Relaxed point defects in ThZnAsN (P4/nmm)

Each is one defect in a periodic cell, named by the atoms that it adds and removes. Nearby atoms may have rearranged, and its site needn't be the most stable one. Unless it was free, the lattice is the bulk crystal's, which may come from another functional.

One N vacancy (As16N15Th16Zn16, charge +1), relaxed in r2SCAN:
63
Lattice="-8.1415 -8.1415 0 8.1415 -8.1415 0 0 -8.1415 9.136" pbc="T T T"
N -1.002 -15.264 0.008
N 1.073 -13.277 0
N -1.007 -11.193 0.002
N -1.013 -7.123 0.018
N 3.065 -7.123 0.001
N -1.007 -3.052 0.001
Th 0.94 -15.264 1.217
Th -3.048 -11.192 1.161
Th 1.027 -11.196 1.16
Th 5.094 -11.195 1.161
Th -2.947 -7.123 1.228
Th 1.04 -7.123 1.168
Th 5.087 -7.123 1.165
Th 1.026 -3.05 1.16
As -1.033 -17.286 3.021
As -5.098 -13.225 3.005
As -1.033 -13.244 3.021
As 3.042 -13.249 2.977
As -1.036 -9.161 3.013
As 3.045 -9.16 3.003
As -5.099 -9.14 2.978
As -1.034 -5.083 3.013
Zn 1.023 -17.29 4.543
Zn 1.024 -13.24 4.545
Zn 5.074 -13.231 4.543
Zn 3.048 -11.206 4.548
Zn -3.067 -9.155 4.549
Zn -1.023 -19.326 4.572
Zn -3.07 -17.283 4.575
Zn -1.04 -15.263 4.619
Zn 3.054 -15.266 4.572
Zn -3.07 -13.245 4.573
Zn -5.094 -11.18 4.553
Zn -1.02 -11.203 4.57
Zn 1.018 -9.155 4.551
Zn -1.006 -7.12 4.587
Zn 3.049 -7.122 4.569
Zn 1.018 -5.087 4.556
As 1.025 -19.322 6.115
As 1.022 -15.263 6.121
As 5.098 -15.261 6.119
As -3.057 -11.201 6.116
As 1.026 -11.204 6.112
As 5.082 -11.185 6.116
As 1.04 -7.122 6.133
As -3.081 -15.263 6.159
Th -5.073 -17.389 7.918
Th -5.072 -13.139 7.918
Th -1.003 -21.372 7.974
Th -1.008 -17.298 7.977
Th 3.064 -17.289 7.964
Th -1.009 -13.23 7.976
Th 3.064 -13.239 7.964
Th -1.003 -9.156 7.974
N -3.044 -21.367 9.127
N -5.078 -19.332 9.126
N 3.064 -19.338 9.126
N -7.069 -17.25 9.135
N 1.02 -17.301 9.134
N 5.097 -17.303 9.127
N -3.102 -17.247 9.13
N -3.101 -13.28 9.128
N 1.021 -13.227 9.134

One N vacancy (As16N15Th16Zn16, charge +2, atomic moments summing to 0.4 μB), loosely relaxed in r2SCAN:
63
Lattice="-8.1415 -8.1415 0 8.1415 -8.1415 0 0 -8.1415 9.136" pbc="T T T"
N -1.007 -15.264 0.04
N -1.009 -11.193 0.001
N -1.015 -7.122 0.046
N 3.061 -7.122 0.001
N -1.009 -3.051 0
Th 0.912 -15.263 1.234
Th -3.059 -11.198 1.154
Th 1.03 -11.187 1.153
Th 5.083 -11.189 1.154
Th -2.934 -7.122 1.237
Th 1.05 -7.122 1.176
Th 5.068 -7.122 1.173
Th 1.03 -3.058 1.152
As -1.022 -17.286 3.025
As 3.05 -13.255 2.982
As -5.094 -13.222 2.998
As -1.021 -13.242 3.023
As -1.034 -9.165 3.014
As 3.05 -9.166 2.995
As -5.094 -9.135 2.985
As -1.031 -5.079 3.013
Zn 1.033 -17.287 4.549
Zn 1.035 -13.24 4.548
Zn 5.078 -13.237 4.546
Zn 3.05 -11.208 4.546
Zn 1.025 -9.152 4.544
Zn 1.024 -5.092 4.548
Zn -1.021 -19.329 4.581
Zn -3.066 -17.281 4.565
Zn -1.039 -15.262 4.624
Zn 3.055 -15.266 4.585
Zn -3.066 -13.248 4.56
Zn -5.092 -11.18 4.551
Zn -1.019 -11.201 4.58
Zn -3.064 -9.149 4.552
Zn -1.006 -7.121 4.599
Zn 3.05 -7.124 4.563
As 1.028 -19.336 6.116
As 1.015 -15.263 6.129
As 5.103 -15.263 6.129
As -3.056 -11.198 6.115
As 1.03 -11.19 6.113
As 5.084 -11.188 6.115
As 1.045 -7.122 6.131
As -3.089 -15.263 6.158
Th -5.079 -17.409 7.898
Th -5.079 -13.118 7.898
Th -1.016 -21.378 7.98
Th -1.005 -17.292 7.98
Th 3.06 -17.274 7.956
Th 3.061 -13.254 7.956
Th -1.005 -13.236 7.979
Th -1.016 -9.149 7.979
N 1.092 -21.443 9.133
N 3.061 -19.339 9.095
N 1.018 -17.3 9.133
N 5.092 -17.301 9.129
N -7.049 -17.226 9.133
N -3.124 -17.226 9.131
N -3.124 -13.301 9.13
N 1.018 -13.228 9.133
N 5.092 -13.227 9.129
N 3.061 -11.189 9.095

One As vacancy (As15N16Th16Zn16, charge -3), loosely relaxed in r2SCAN:
63
Lattice="-8.1415 -8.1415 0 8.1415 -8.1415 0 0 -8.1415 9.136" pbc="T T T"
N -0.959 -15.267 0.017
N 3.111 -7.124 0.015
Th -3.011 -11.203 1.129
Th 1.068 -11.208 1.133
Th 5.133 -11.192 1.135
Th -2.996 -7.124 1.115
Th 1.052 -7.129 1.092
Th 1.063 -3.043 1.129
Th 1.074 -15.266 1.195
Th 5.135 -7.128 1.158
As -1.031 -17.389 2.912
As -1.032 -13.165 2.921
As -5.094 -13.268 2.974
As 2.958 -13.22 3.024
As -5.176 -9.178 3.011
As -1.034 -9.128 2.993
As 3.053 -9.114 2.972
As -1.035 -5.142 2.998
Zn 4.934 -13.384 4.513
Zn -2.999 -13.237 4.472
Zn -5.109 -11.192 4.5
Zn -0.993 -11.18 4.52
Zn 3.042 -11.185 4.492
Zn 7.144 -11.221 4.519
Zn 1.028 -9.102 4.505
Zn 5.155 -9.146 4.473
Zn -3.205 -9.013 4.511
Zn 1.023 -5.129 4.518
Zn -5.025 -15.261 4.566
Zn -1.013 -7.13 4.627
Zn 0.997 -17.22 4.684
Zn -0.708 -15.223 4.685
Zn 1.041 -13.283 4.742
As -2.932 -15.266 6.043
As -3.043 -11.191 6.045
As 5.1 -11.201 6.042
As 1.031 -19.439 6.097
Zn 1.414 -15.271 6.103
As 5.146 -15.27 6.138
As 1.034 -11.066 6.095
As 1.102 -7.116 6.118
Th -0.96 -17.33 7.894
Th 3.106 -17.28 7.916
Th 3.112 -13.25 7.917
Th -0.963 -13.21 7.898
Th -0.974 -9.14 7.949
Th -0.972 -21.392 7.952
Th -5.051 -17.305 7.953
Th -5.052 -13.23 7.951
N -0.967 -15.27 9.026
N -3.007 -21.375 9.108
N 1.061 -21.381 9.118
N -5.043 -19.329 9.097
N -0.974 -19.33 9.088
N 3.099 -19.345 9.095
N -7.083 -17.292 9.117
N -2.998 -17.297 9.098
N 1.053 -17.307 9.082
N 5.132 -17.305 9.105
N -5.037 -15.266 9.12
N -3.002 -13.236 9.098
N 1.054 -13.232 9.08
N -0.977 -11.204 9.082

One As vacancy (As15N16Th16Zn16, charge -2, atomic moments summing to 0.5 μB), loosely relaxed in r2SCAN:
63
Lattice="-8.1415 -8.1415 0 8.1415 -8.1415 0 0 -8.1415 9.136" pbc="T T T"
N -0.963 -15.265 0.016
N 3.108 -7.122 0.026
Th -3.015 -11.195 1.139
Th 1.066 -11.194 1.13
Th 5.129 -11.194 1.14
Th -2.998 -7.123 1.132
Th 1.049 -7.125 1.109
Th 1.065 -3.053 1.13
Th 1.075 -15.266 1.173
Th 5.13 -7.126 1.162
As -1.04 -17.365 2.925
As -1.037 -13.17 2.929
As -5.079 -13.257 2.98
As 2.983 -13.24 3.022
As -5.157 -9.151 3.022
As -1.041 -9.126 3.005
As 3.058 -9.13 2.98
As -1.042 -5.125 3.007
Zn 4.941 -13.388 4.543
Zn -3.002 -13.233 4.499
Zn -5.089 -11.19 4.5
Zn -1.019 -11.166 4.53
Zn 3.053 -11.198 4.499
Zn 7.116 -11.226 4.53
Zn 5.141 -9.154 4.499
Zn 1.026 -9.129 4.501
Zn -3.197 -9.008 4.544
Zn 1.027 -5.115 4.5
Zn 0.994 -17.247 4.566
Zn -5.01 -15.264 4.562
Zn -0.731 -15.261 4.639
Zn 1.002 -13.278 4.58
Zn -1.01 -7.125 4.63
Zn 1.464 -15.268 6.047
As 1.028 -19.372 6.074
As -2.916 -15.266 6.052
As -3.045 -11.185 6.064
As 1.032 -11.155 6.076
As 5.095 -11.204 6.062
As 1.114 -7.122 6.1
As 5.163 -15.267 6.164
Th -5.055 -17.304 7.946
Th -0.977 -17.324 7.917
Th 3.116 -17.276 7.939
Th 3.118 -13.254 7.935
Th -5.056 -13.229 7.947
Th -0.977 -13.207 7.918
Th -0.968 -21.394 7.953
Th -0.968 -9.137 7.954
N -0.97 -15.266 9.041
N -3.001 -21.368 9.117
N 1.061 -21.372 9.119
N -5.043 -19.329 9.1
N -0.978 -19.329 9.091
N 3.1 -19.345 9.1
N -7.08 -17.3 9.119
N -3.01 -17.295 9.104
N 1.051 -17.298 9.083
N 5.14 -17.306 9.116
N -5.033 -15.266 9.113
N -3.01 -13.235 9.104
N 1.052 -13.234 9.083
N -0.978 -11.202 9.091

One Th vacancy (As16N16Th15Zn16, charge -4), loosely relaxed in r2SCAN:
63
Lattice="-8.1415 -8.1415 0 8.1415 -8.1415 0 0 -8.1415 9.136" pbc="T T T"
N -3.076 -13.205 0.032
N -5.063 -11.217 0.041
N -1.035 -11.174 0.034
N 3.08 -11.172 0.041
N -3.029 -9.18 0.031
N 1.017 -9.157 0.013
N 5.065 -9.185 0.031
N -1.01 -7.124 0.017
N 3.057 -7.123 0.02
N -3.029 -5.067 0.032
N 1.018 -5.089 0.012
N -1.034 -3.075 0.035
Th 1.018 -11.271 1.141
Th -3.124 -7.124 1.144
Th 5.165 -7.125 1.141
Th 1.019 -2.978 1.146
Th -3.053 -11.196 1.178
Th 5.089 -11.195 1.18
Th 1.02 -7.123 1.151
As -1.041 -17.317 2.982
As -5.101 -13.234 3.045
As -1.041 -13.214 2.982
As 3.08 -13.202 2.996
As -5.06 -9.186 2.995
As 3.038 -9.153 3.044
As -1.016 -9.15 3.059
As -1.014 -5.097 3.057
Zn 1.023 -17.285 4.466
Zn -1 -15.264 4.494
Zn 3.036 -15.264 4.496
Zn 1.02 -13.236 4.469
Zn -1.035 -19.306 4.583
Zn -5.066 -15.264 4.602
Zn -7.117 -13.211 4.585
Zn -3.029 -13.212 4.552
Zn 5.074 -13.202 4.565
Zn -5.062 -11.175 4.589
Zn -1.037 -11.224 4.584
Zn 3.079 -11.21 4.589
Zn -3.071 -9.182 4.568
Zn 1.025 -9.173 4.584
Zn 5.111 -9.176 4.552
Zn -1.032 -7.121 4.626
As 1.027 -19.286 6.097
As -2.994 -15.266 6.094
As 1.025 -15.262 6.066
As 5.035 -15.263 6.1
As 1.026 -11.24 6.099
As 1.035 -7.121 6.137
As -3.047 -11.208 6.167
As 5.096 -11.179 6.166
Th -0.97 -21.416 8.02
Th -5.129 -17.254 8.021
Th -1.029 -17.317 8.018
Th 3.071 -17.318 8.021
Th -5.128 -13.278 8.023
Th -1.031 -13.216 8.019
Th 3.073 -13.213 8.02
Th -0.969 -9.115 8.019
N 1.02 -21.186 8.982
N -4.898 -15.266 8.991
N 6.938 -15.266 8.982
N 1.02 -9.346 8.983

One interstitial N atom (As16N17Th16Zn16, charge +1), loosely relaxed in r2SCAN:
65
Lattice="-8.1415 -8.1415 0 8.1415 -8.1415 0 0 -8.1415 9.136" pbc="T T T"
N 3.063 -7.12 0.013
Th 1.063 -15.265 1.104
Th -3.037 -11.194 1.119
Th 1.015 -11.197 1.13
Th 5.098 -11.203 1.116
Th -3.103 -7.124 1.112
Th 0.999 -7.127 1.149
Th 5.119 -7.122 1.133
Th 1.02 -3.047 1.125
N 3.026 -15.273 2.67
As -1.007 -17.306 2.961
As -1.003 -13.227 2.962
As -5.092 -13.132 3.048
As 3.05 -9.259 3.042
As -1.038 -9.16 2.97
As -1.035 -5.084 2.967
As 3.041 -13.288 3.084
As -5.096 -9.101 3.086
Zn -3.003 -17.29 4.527
Zn -1.009 -15.266 4.492
Zn -2.996 -13.239 4.528
Zn -1.013 -11.191 4.501
Zn 7.128 -11.195 4.501
Zn 0.98 -9.149 4.523
Zn -1.017 -7.124 4.503
Zn 0.975 -5.095 4.529
Zn 0.988 -17.346 4.562
Zn -5.079 -15.262 4.609
Zn 0.985 -13.185 4.566
Zn 5.117 -13.184 4.552
Zn -3.027 -9.204 4.56
Zn 3.05 -15.257 4.837
Zn -5.079 -11.347 4.833
Zn 3.061 -11.053 4.82
As 0.977 -19.333 6.135
As -3.012 -15.265 6.078
As 0.978 -15.267 6.108
As 5.135 -15.262 6.104
As -2.985 -11.196 6.138
As 0.978 -11.191 6.133
As 5.155 -11.192 6.134
As 1.006 -7.123 6.078
Th -5.076 -17.312 7.92
Th -5.088 -13.215 7.928
Th -1.016 -21.364 7.955
Th -1.011 -17.293 7.967
Th 3.063 -17.296 7.985
Th -1.012 -13.233 7.968
Th 3.047 -13.224 7.985
Th -1.012 -9.158 7.953
N -5.088 -15.265 8.991
N 1.019 -21.356 9.091
N -1.003 -19.331 9.121
N 3.057 -19.33 9.116
N -3.059 -17.309 9.095
N 1.025 -17.299 9.122
N 5.091 -17.303 9.128
N -0.991 -15.264 9.107
N 7.113 -15.262 9.079
N -3.063 -13.225 9.09
N 1.018 -13.233 9.131
N 5.081 -13.229 9.119
N -1.004 -11.193 9.122
N 3.063 -11.193 9.117
N 1.028 -9.171 9.083

One interstitial N atom (As16N17Th16Zn16, charge -1), loosely relaxed in r2SCAN:
65
Lattice="-8.1415 -8.1415 0 8.1415 -8.1415 0 0 -8.1415 9.136" pbc="T T T"
N 1.042 -13.216 0.009
N -1.005 -11.191 0.001
N -1.013 -7.129 0.007
N -3.075 -5.076 0.01
Th -3.069 -11.216 1.116
Th 1.025 -11.176 1.145
Th 5.086 -11.176 1.135
Th 1.005 -7.121 1.147
Th 5.106 -7.118 1.142
Th 1.033 -3.073 1.118
Th 1.126 -15.274 1.199
Th -3.161 -7.131 1.198
N -5.092 -7.659 2.716
As -1 -17.309 2.992
As -1.021 -13.218 2.993
As 3.046 -12.836 3.025
As -5.097 -9.541 2.965
As -1.041 -9.166 2.996
As 3.048 -9 3.02
As -1.019 -5.08 2.99
As -5.089 -13.093 3.08
Zn 1.058 -17.445 4.548
Zn -3.022 -17.27 4.535
Zn -0.982 -15.268 4.54
Zn 3.054 -14.961 4.467
Zn 1.026 -13.158 4.528
Zn 5.087 -13.16 4.519
Zn -1.013 -11.184 4.549
Zn 7.125 -11.188 4.548
Zn -3.094 -9.298 4.544
Zn 0.994 -9.125 4.539
Zn -1.043 -7.126 4.549
Zn -5.083 -15.175 4.57
Zn -3.003 -13.232 4.571
Zn 3.054 -10.977 4.627
Zn 0.98 -5.09 4.563
Zn -5.079 -11.276 4.874
As 1.086 -15.325 5.995
As 5.037 -15.322 6.001
As -3.016 -15.271 6.109
As 1 -11.172 6.128
As 5.127 -11.18 6.127
As 1.002 -7.122 6.109
As 0.953 -19.392 6.203
As -2.964 -11.242 6.209
Th -5.084 -17.311 7.919
Th 3.058 -13.253 7.932
Th -5.084 -13.212 7.949
Th -0.978 -21.383 7.988
Th -1.035 -17.286 7.995
Th 3.059 -17.281 7.958
Th -1.043 -13.258 7.99
Th -0.987 -9.149 7.988
N -5.086 -15.256 9.011
N 3.056 -11.227 9.05
N 3.06 -19.303 9.104
N -7.089 -17.308 9.132
N -3.087 -17.309 9.135
N 1.018 -17.279 9.115
N 5.092 -17.279 9.115
N 3.061 -15.261 9.132
N 7.13 -15.265 9.131
N 1.019 -13.255 9.095
N 5.087 -13.25 9.094
N -1.009 -11.198 9.121

One interstitial N atom (As16N17Th16Zn16, charge -3), loosely relaxed in r2SCAN:
65
Lattice="-8.1415 -8.1415 0 8.1415 -8.1415 0 0 -8.1415 9.136" pbc="T T T"
N -1.018 -15.251 0.012
N -3.033 -13.221 0.004
N -5.077 -11.172 0.008
N -7.116 -9.157 0.009
N 1.03 -9.132 0.032
N -1.004 -7.101 0.045
N 3.081 -7.102 0.093
N 1.024 -5.055 0.094
Th -3.018 -11.167 1.141
Th 5.072 -11.195 1.111
Th -3.056 -7.109 1.148
Th 1.024 -15.256 1.245
Th 1.027 -11.188 1.15
Th 1.025 -7.108 1.198
Th 5.115 -7.121 1.179
Th 1.015 -3.027 1.167
As 6.832 -9.429 2.885
As -4.853 -9.29 2.934
As -5.092 -13.224 3.046
As 3.116 -13.111 2.993
As -1.103 -13.04 2.969
As -0.985 -9.109 3.042
As 3.021 -9.121 3.041
As -1.025 -5.128 3.044
N 0.859 -15.549 3.555
Zn 0.955 -17.452 4.097
Zn 0.973 -13.524 4.389
Zn -0.895 -15.387 4.487
Zn 2.731 -15.404 4.498
Zn -5.046 -15.244 4.59
Zn 5.033 -13.271 4.582
Zn -7.12 -13.174 4.58
Zn -3.007 -13.205 4.551
Zn 7.032 -11.255 4.584
Zn -5.032 -11.188 4.583
Zn -0.986 -11.156 4.606
Zn 3.013 -11.199 4.605
Zn -3.009 -9.151 4.612
Zn 5.044 -9.225 4.587
Zn 1.028 -9.101 4.595
Zn -1.002 -7.109 4.609
As 1.012 -19.189 6.024
As -2.924 -15.275 6.051
As 5.095 -15.263 6.122
As 1.027 -11.107 6.132
As -3.033 -11.194 6.171
As 5.067 -11.221 6.188
As 1.073 -7.043 6.151
As 1.121 -15.064 6.493
Th -1.007 -21.37 7.987
Th -5.087 -17.285 7.983
Th -0.973 -17.247 7.962
Th 3.045 -17.234 7.964
Th -5.089 -13.224 7.965
Th -0.961 -13.234 7.964
Th 3.049 -13.23 8
Th -0.998 -9.134 7.98
N 1.026 -21.327 9.113
N -0.982 -19.301 9.094
N 3.043 -19.315 9.082
N -3.028 -17.274 9.094
N 5.082 -17.275 9.1
N -5.053 -15.251 9.115
N -3.046 -13.232 9.089
N -1.002 -11.186 9.101

One interstitial As atom (As17N16Th16Zn16, charge +1), loosely relaxed in r2SCAN:
65
Lattice="-8.1415 -8.1415 0 8.1415 -8.1415 0 0 -8.1415 9.136" pbc="T T T"
N -1.013 -15.274 0.013
N 1.008 -13.256 0.002
N -7.115 -9.174 0.016
N -5.081 -7.147 0.011
N 1.012 -9.184 0.077
N -1 -7.141 0.061
N 3.063 -7.133 0.08
N -3.063 -5.106 0.098
N 1.026 -5.101 0.062
N -1.007 -3.05 0.122
N 3.068 -11.277 0.171
N 5.141 -9.192 0.171
Th -3.035 -11.221 1.09
Th -3.024 -7.19 1.143
Th 1.013 -15.282 1.154
Th 0.968 -11.236 1.212
Th 1.017 -7.136 1.224
Th 5.106 -7.094 1.211
Th 1.07 -3.077 1.181
Th 5.119 -11.243 1.325
As -4.894 -9.395 2.792
As -1.108 -13.17 2.948
As -0.974 -17.314 3.042
As -5.103 -13.258 3.043
As 2.973 -13.151 3.002
As -0.986 -9.198 3.01
As 3.078 -9.192 3.072
As -1.047 -5.104 3.056
Zn 3.371 -15.319 3.844
Zn 1.156 -17.658 4.209
Zn -1.12 -15.245 4.417
Zn 0.94 -13.062 4.49
Zn -2.989 -9.25 4.535
Zn -0.965 -7.161 4.487
Zn -1.023 -19.371 4.647
Zn -3.031 -17.307 4.625
Zn -7.123 -13.232 4.591
Zn -3.051 -13.217 4.584
Zn 5.051 -13.186 4.57
Zn -5.005 -11.277 4.639
Zn -1.022 -11.192 4.62
Zn 1.037 -9.139 4.595
Zn 3.031 -7.139 4.594
Zn 3.048 -11.167 4.699
As 2.357 -16.059 5.787
As 4.97 -15.281 6.036
As 1.062 -19.321 6.12
As -3.076 -15.242 6.129
As 0.948 -7.101 6.142
As 0.515 -14.783 6.213
As -3.024 -11.187 6.193
As 5.11 -11.202 6.168
As 0.995 -11.109 6.164
Th -0.998 -21.396 7.959
Th -5.092 -17.315 7.954
Th -0.967 -17.294 7.977
Th 3.033 -13.276 7.986
Th -5.072 -13.235 8.046
Th -1.049 -13.19 8.095
Th -1.022 -9.195 8.057
Th 3.124 -17.407 8.217
N -0.991 -19.356 9.089
N -3.03 -17.319 9.054
N 5.093 -13.269 9.09
N 3.058 -11.225 9.08

One interstitial As atom (As17N16Th16Zn16, charge +3), loosely relaxed in r2SCAN:
65
Lattice="-8.1415 -8.1415 0 8.1415 -8.1415 0 0 -8.1415 9.136" pbc="T T T"
N -1.027 -15.255 0.009
N -3.055 -13.229 0.014
N 1 -13.224 0.002
N -1.032 -11.202 0.014
N -5.093 -7.118 0.04
N -1.02 -7.115 0.001
N -3.049 -5.085 0.002
N 1.003 -5.09 0.009
N -1.015 -3.062 0.018
N -5.093 -11.189 0.063
N 3.05 -11.229 0.103
N -7.131 -9.156 0.06
N -3.067 -9.16 0.051
N 0.971 -9.158 0.072
N 5.114 -9.159 0.107
N 3.052 -7.097 0.096
Th 0.989 -15.24 1.171
Th -3.048 -11.219 1.181
Th 0.977 -11.206 1.207
Th 5.113 -11.216 1.218
Th -3.04 -7.1 1.164
Th 0.994 -7.104 1.205
Th 5.093 -7.095 1.222
Th 0.994 -3.08 1.178
As 3.042 -13.014 2.887
As -1.172 -17.326 2.951
As -5.102 -13.285 3.003
As -1.026 -13.251 3.01
As -0.918 -9.18 2.952
As -5.115 -9.101 2.964
As -1.031 -5.111 3.015
As 3.032 -9.129 3.056
Zn 0.712 -17.47 4.367
Zn -1.061 -15.307 4.537
Zn 3.052 -14.697 4.459
Zn 0.993 -13.102 4.495
Zn 5.107 -13.105 4.505
Zn -2.744 -9.289 4.459
Zn -0.979 -7.149 4.538
Zn -5.099 -15.284 4.62
Zn -3.019 -13.304 4.56
Zn -0.964 -11.249 4.596
Zn 7.051 -11.245 4.602
Zn 3.047 -11.11 4.637
Zn 1.042 -9.159 4.622
Zn 5.038 -9.162 4.625
Zn 0.979 -5.146 4.563
Zn -5.081 -11.551 4.689
As 3.009 -16.949 5.367
As 1.073 -15.25 6.002
As 5.03 -15.268 6.011
As 1.011 -19.313 6.09
As -3.035 -11.186 6.103
As -3.012 -15.265 6.164
As 1.018 -11.208 6.172
As 5.09 -11.214 6.175
As 0.977 -7.114 6.168
Th -1.02 -21.361 7.995
Th -5.095 -17.299 8.026
Th -1.034 -17.306 8.026
Th -5.092 -13.23 8.03
Th -1.027 -13.219 7.991
Th 3.047 -13.223 8.042
Th -1.01 -9.162 8.037
Th 3.059 -17.324 8.223

One interstitial As atom (As17N16Th16Zn16, charge -1), loosely relaxed in r2SCAN:
65
Lattice="-8.1415 -8.1415 0 8.1415 -8.1415 0 0 -8.1415 9.136" pbc="T T T"
N -0.977 -15.292 0.012
N -3.007 -13.255 0.039
N 1.04 -13.26 0.016
N -5.067 -11.201 0.028
N -0.98 -11.234 0.025
N 3.077 -11.237 0.034
N -7.102 -9.178 0.019
N 5.13 -9.189 0.042
N -5.078 -7.15 0.003
N -0.98 -7.151 0.043
N 3.079 -7.151 0.046
N -3.069 -5.117 0.016
N -0.989 -3.057 0.044
N 1.05 -9.192 0.093
N 1.05 -5.11 0.096
Th 1.043 -15.29 1.174
Th -3.032 -11.205 1.182
Th 1.046 -11.221 1.186
Th 5.106 -11.232 1.208
Th -3.043 -7.153 1.164
Th 1.043 -7.151 1.224
Th 5.119 -7.15 1.191
Th 1.048 -3.077 1.183
As -1.107 -17.333 2.935
As -1.111 -13.229 2.923
As 3.182 -13.241 2.944
As -4.96 -9.226 2.928
As -5.044 -13.279 3.03
As -1.04 -9.159 3.018
As 3.099 -9.158 3.032
As -1.037 -5.135 3.029
Zn 1.038 -12.888 4.033
Zn 1.034 -17.694 4.056
Zn -2.996 -17.309 4.611
Zn -5.04 -15.288 4.615
Zn -2.998 -13.265 4.606
Zn 5.083 -13.262 4.623
Zn -5.032 -11.268 4.581
Zn 7.116 -11.259 4.584
Zn -1.023 -11.172 4.578
Zn 3.104 -11.176 4.58
Zn -3.057 -9.181 4.61
Zn 1.035 -9.08 4.551
Zn -1.029 -7.15 4.604
Zn 1.037 -5.207 4.563
Zn -0.926 -15.269 4.674
Zn 3.015 -15.319 4.655
As 1.076 -16.464 6.025
As 1.033 -14.058 6.036
As 1.052 -19.502 6.055
As 1.047 -11.062 6.051
As 1.037 -7.148 6.144
As -2.99 -15.287 6.165
As 5.081 -15.294 6.16
As -3.021 -11.219 6.152
As 5.117 -11.217 6.153
Th -0.989 -21.399 7.999
Th -5.069 -17.328 7.983
Th -0.99 -17.345 8.047
Th 3.098 -17.341 8.042
Th -5.067 -13.255 7.984
Th -0.99 -9.186 8.002
Th -1.005 -13.229 8.072
Th 3.098 -13.241 8.05
N -3.057 -17.32 9.132

One interstitial As atom (As17N16Th16Zn16, charge -3), loosely relaxed in r2SCAN:
65
Lattice="-8.1415 -8.1415 0 8.1415 -8.1415 0 0 -8.1415 9.136" pbc="T T T"
N -3.06 -13.209 0.01
N -1.003 -11.155 0.009
N 1.022 -9.145 0.016
Th 1.012 -15.272 1.041
Th 1.02 -3.049 1.038
Th -3.093 -11.173 1.097
Th 5.099 -11.192 1.121
Th -3.073 -7.123 1.071
Th 1.033 -7.095 1.135
Th 5.094 -7.11 1.121
Th 1.028 -11.193 1.15
As -5.171 -9.828 2.825
As -1.023 -5.052 2.945
As -0.972 -17.283 2.976
As -5.099 -13.272 2.99
As -0.983 -13.228 2.969
As 3.049 -12.777 3.031
As 3.034 -9.104 3
As 3.016 -15.39 3.148
As -1.205 -9.137 3.086
Zn 1.185 -17.322 4.525
Zn -3.001 -17.238 4.528
Zn -0.914 -15.27 4.505
Zn -3.011 -13.269 4.495
Zn 5.051 -13.133 4.512
Zn -1.045 -11.217 4.54
Zn 7.142 -11.171 4.502
Zn 0.941 -9.111 4.499
Zn -1.132 -7.087 4.54
Zn 3.064 -7.118 4.504
Zn 0.978 -5.097 4.509
Zn 1.094 -13.222 4.551
Zn -3.341 -9.387 4.606
Zn -5.101 -11.389 4.737
Zn 3.058 -10.989 4.712
Zn 3.235 -15.84 5.411
As 0.97 -19.356 6.14
As -2.994 -15.243 6.064
As 0.963 -11.119 6.115
As 5.174 -11.065 6.112
As 1.03 -7.096 6.056
As 0.951 -15.171 6.206
As -2.998 -11.347 6.182
As 5.287 -14.88 6.269
Th -5.082 -17.291 7.864
Th -0.991 -17.286 7.948
Th -5.089 -13.206 7.92
Th -1.002 -13.241 7.925
Th 3.081 -13.243 7.902
Th -1.034 -9.137 7.891
Th -1.012 -21.316 7.953
Th 3.06 -17.317 7.974
N -3.058 -17.293 9.05
N -5.086 -15.258 9.002
N 3.057 -11.194 8.967
N 1.006 -9.155 9.005
N 1.028 -21.339 9.096
N 3.063 -19.338 9.111
N 5.1 -17.29 9.111
N -0.983 -15.263 9.134
N 7.101 -15.253 9.074
N 3.068 -15.245 9.124
N -3.058 -13.214 9.089
N 1.026 -13.237 9.079
N -1.03 -11.184 9.056

One interstitial As atom (As17N16Th16Zn16, charge +2, atomic moments summing to 0.6 μB), loosely relaxed in r2SCAN:
65
Lattice="-8.1415 -8.1415 0 8.1415 -8.1415 0 0 -8.1415 9.136" pbc="T T T"
N -1.015 -15.276 0.024
N -3.052 -13.231 0.034
N 1.013 -13.242 0.028
N -1.022 -11.207 0.028
N -3.06 -9.176 0.039
N 0.993 -9.178 0.035
N -5.091 -7.14 0.036
N -1.026 -7.135 0.001
N 3.051 -7.124 0.044
N -3.062 -5.106 0.019
N 0.998 -5.1 0.005
N -1.027 -3.072 0.014
N 1.003 -1.033 0.035
N -5.091 -11.196 0.083
N 3.052 -11.231 0.068
N 5.1 -9.177 0.06
Th 0.999 -15.274 1.185
Th -3.033 -11.223 1.202
Th 0.997 -11.21 1.206
Th 5.095 -11.217 1.209
Th -3.045 -7.134 1.178
Th 1.001 -7.134 1.181
Th 5.085 -7.127 1.195
Th 0.982 -3.089 1.184
As 3.053 -13.119 2.9
As -5.168 -9.297 2.94
As -1.147 -17.326 2.983
As -5.098 -13.348 2.998
As -1.053 -13.236 2.981
As -0.995 -9.169 2.995
As 3.031 -9.161 3.03
As -0.989 -5.093 2.973
Zn 0.748 -17.634 4.386
Zn -1.071 -15.28 4.502
Zn 0.946 -13.084 4.466
Zn 5.214 -13.09 4.494
Zn -5.083 -11.413 4.536
Zn -0.945 -7.106 4.53
Zn -3.05 -13.27 4.558
Zn 7.059 -11.271 4.641
Zn -1.009 -11.237 4.604
Zn 3.042 -11.145 4.59
Zn -2.789 -9.221 4.629
Zn 1.029 -9.157 4.601
Zn 5.036 -9.156 4.621
Zn 3.058 -7.167 4.608
Zn 1.024 -5.158 4.563
Zn 3.137 -14.375 4.865
As 2.876 -16.667 5.218
As 0.983 -15.165 6.042
As 0.999 -19.414 6.117
As 5.207 -15.138 6.131
As -3.062 -11.206 6.116
As 1.012 -11.187 6.146
As -3.012 -15.253 6.153
As 5.067 -11.179 6.166
As 1.015 -7.137 6.159
Th -1.005 -21.38 8.004
Th -5.096 -17.315 8.022
Th -1.034 -17.324 8.012
Th -5.096 -13.251 8.012
Th -1.046 -13.23 7.995
Th -1.013 -9.17 8.013
Th 3.063 -17.348 8.098
Th 3.055 -13.217 8.054
